Relaxed structures: Fm-3m BaF2(110) on Pnma LaYO3(001)

2 cells of BaF2(110) on 1 of LaYO3(001), with [001] along [100]; the film is strained by −1.3% and −2.5% in the plane and +1.8% along its normal. The learned potential PET-MAD placed the film on the substrate, for up to three pairs of terminations. DFT then relaxed up to 6 Å on each side of the interface, with the rest of the substrate held and the rest of the film rigid, and the same atoms of each slab alone.

The interface (18 Ba, 36 F, 14 La, 42 O and 14 Y atoms), relaxed in r2SCAN+rVV10:
124
Lattice="6.0746 0 0 0 8.4871 0 0 0 53.76" pbc="T T F"
O 2.26 0.183 7.277
O 2.263 4.059 7.281
O 0.551 6.366 7.689
La 2.94 6.367 7.804
La 3.257 2.121 7.984
Y 0.226 4.265 8.14
Y 0.224 8.466 8.14
O 5.654 2.121 8.281
O 4.309 4.893 9.177
O 4.305 7.842 9.171
O 1.014 4.527 10.097
O 1.011 8.207 10.097
O 2.721 2.122 10.223
La 5.748 6.364 10.859
Y 3.072 4.263 10.955
Y 3.071 8.466 10.955
La 0.363 2.122 11.134
O 3.391 6.366 11.739
O 4.896 0.587 12.113
O 4.896 3.657 12.113
O 1.859 0.587 12.794
O 1.859 3.657 12.794
O 0.364 6.365 13.156
La 3.339 2.122 13.827
Y 0 0 13.92
Y 0 4.244 13.92
La 2.735 6.365 14.013
O 5.711 2.122 14.684
O 4.215 4.83 15.046
O 4.215 7.901 15.046
O 1.178 4.83 15.728
O 1.178 7.901 15.728
O 2.674 2.122 16.09
La 5.772 6.365 16.761
Y 3.037 0 16.854
La 0.302 2.122 16.947
Y 3.037 4.244 16.854
O 3.401 6.365 17.618
O 4.896 0.587 17.98
O 4.896 3.657 17.98
O 1.859 0.587 18.662
O 1.859 3.657 18.662
O 0.364 6.365 19.024
La 3.339 2.122 19.695
Y 0 0 19.788
Y 0 4.244 19.788
La 2.735 6.365 19.881
O 5.711 2.122 20.551
O 4.215 4.83 20.914
O 4.215 7.901 20.914
O 1.188 4.824 21.602
O 1.189 7.906 21.602
O 2.707 2.122 21.957
La 5.771 6.366 22.617
Y 3.05 0 22.753
La 0.351 2.122 22.769
Y 3.049 4.244 22.753
O 3.406 6.365 23.544
O 4.96 0.57 23.779
O 4.956 3.668 23.783
O 1.836 0.649 24.529
O 1.835 3.595 24.527
O 0.383 6.365 24.923
Y 6.059 0.019 25.568
Y 6.059 4.225 25.568
La 3.324 2.123 25.701
La 2.76 6.367 25.845
O 5.645 2.122 26.532
O 4.004 4.54 26.459
O 4.004 8.194 26.459
F 1.014 4.875 27.532
F 1.012 7.855 27.533
F 3.116 2.126 28.536
Ba 4.864 0.177 28.695
Ba 4.863 4.076 28.696
F 3.888 6.37 29.1
Ba 1.954 6.371 30.749
F 0.4 0.026 30.854
Ba 1.943 2.127 30.915
F 0.399 4.228 30.855
F 3.432 0.065 30.96
F 3.432 4.19 30.961
F 0.477 6.371 33.037
F 3.391 6.371 33.019
F 0.44 2.127 33.083
F 3.424 2.128 33.078
Ba 4.98 4.271 33.074
Ba 4.98 8.471 33.074
F 0.397 0.005 35.289
F 3.495 0.007 35.29
Ba 1.946 2.128 35.29
F 0.397 4.248 35.289
F 3.495 4.25 35.29
Ba 1.946 6.371 35.29
Ba 4.984 0.006 37.505
F 0.458 2.128 37.505
F 3.434 2.127 37.504
Ba 4.984 4.249 37.505
F 0.458 6.372 37.505
F 3.434 6.37 37.504
F 0.397 0.005 39.719
F 3.495 0.007 39.72
Ba 1.946 2.128 39.719
F 0.397 4.248 39.719
F 3.495 4.25 39.72
Ba 1.946 6.371 39.719
Ba 4.984 0.004 41.924
Ba 4.984 4.248 41.924
F 0.467 2.126 41.954
F 3.429 2.125 41.954
F 0.467 6.369 41.954
F 3.429 6.369 41.954
F 0.386 0.002 44.15
F 3.509 0.002 44.152
Ba 1.947 2.124 44.222
F 0.386 4.246 44.15
F 3.509 4.246 44.152
Ba 1.947 6.367 44.222
F 0.359 2.121 46.338
F 3.536 2.12 46.339
Ba 4.985 4.242 46.253
F 0.359 6.364 46.338
F 3.536 6.363 46.339
Ba 4.985 8.486 46.253

The strained slab of Fm-3m BaF2(110) alone (18 Ba and 36 F atoms), relaxed in r2SCAN+rVV10:
54
Lattice="6.0746 0 0 0 8.4871 0 0 0 30.72" pbc="T T F"
F 0.422 2.129 6.533
F 3.577 2.129 6.533
F 0.422 6.373 6.533
F 3.577 6.373 6.533
Ba 5.036 0.007 6.602
Ba 5.036 4.251 6.602
Ba 1.999 2.131 8.646
Ba 1.999 6.374 8.646
F 0.434 0.009 8.712
F 3.563 0.009 8.712
F 0.434 4.252 8.712
F 3.563 4.252 8.712
Ba 5.036 0.011 10.941
F 0.518 2.132 10.914
F 3.48 2.132 10.914
Ba 5.036 4.254 10.941
F 0.518 6.376 10.914
F 3.48 6.376 10.914
F 0.449 0.012 13.145
F 3.547 0.014 13.145
Ba 1.998 2.135 13.145
F 0.449 4.255 13.145
F 3.547 4.257 13.145
Ba 1.998 6.378 13.145
Ba 5.036 0.013 15.36
F 0.51 2.135 15.36
F 3.486 2.134 15.36
Ba 5.036 4.256 15.36
F 0.51 6.379 15.36
F 3.486 6.377 15.36
F 0.449 0.012 17.574
F 3.547 0.014 17.575
Ba 1.998 2.135 17.574
F 0.449 4.255 17.574
F 3.547 4.257 17.575
Ba 1.998 6.378 17.574
Ba 5.036 0.011 19.78
F 0.519 2.133 19.809
F 3.481 2.132 19.809
Ba 5.036 4.255 19.78
F 0.519 6.376 19.809
F 3.481 6.376 19.809
F 0.438 0.009 22.005
F 3.561 0.009 22.007
F 0.438 4.253 22.005
F 3.561 4.253 22.007
Ba 1.999 2.131 22.078
Ba 1.999 6.374 22.078
Ba 5.037 0.006 24.108
Ba 5.037 4.249 24.108
F 0.411 2.128 24.194
F 3.588 2.127 24.194
F 0.411 6.371 24.194
F 3.588 6.37 24.194
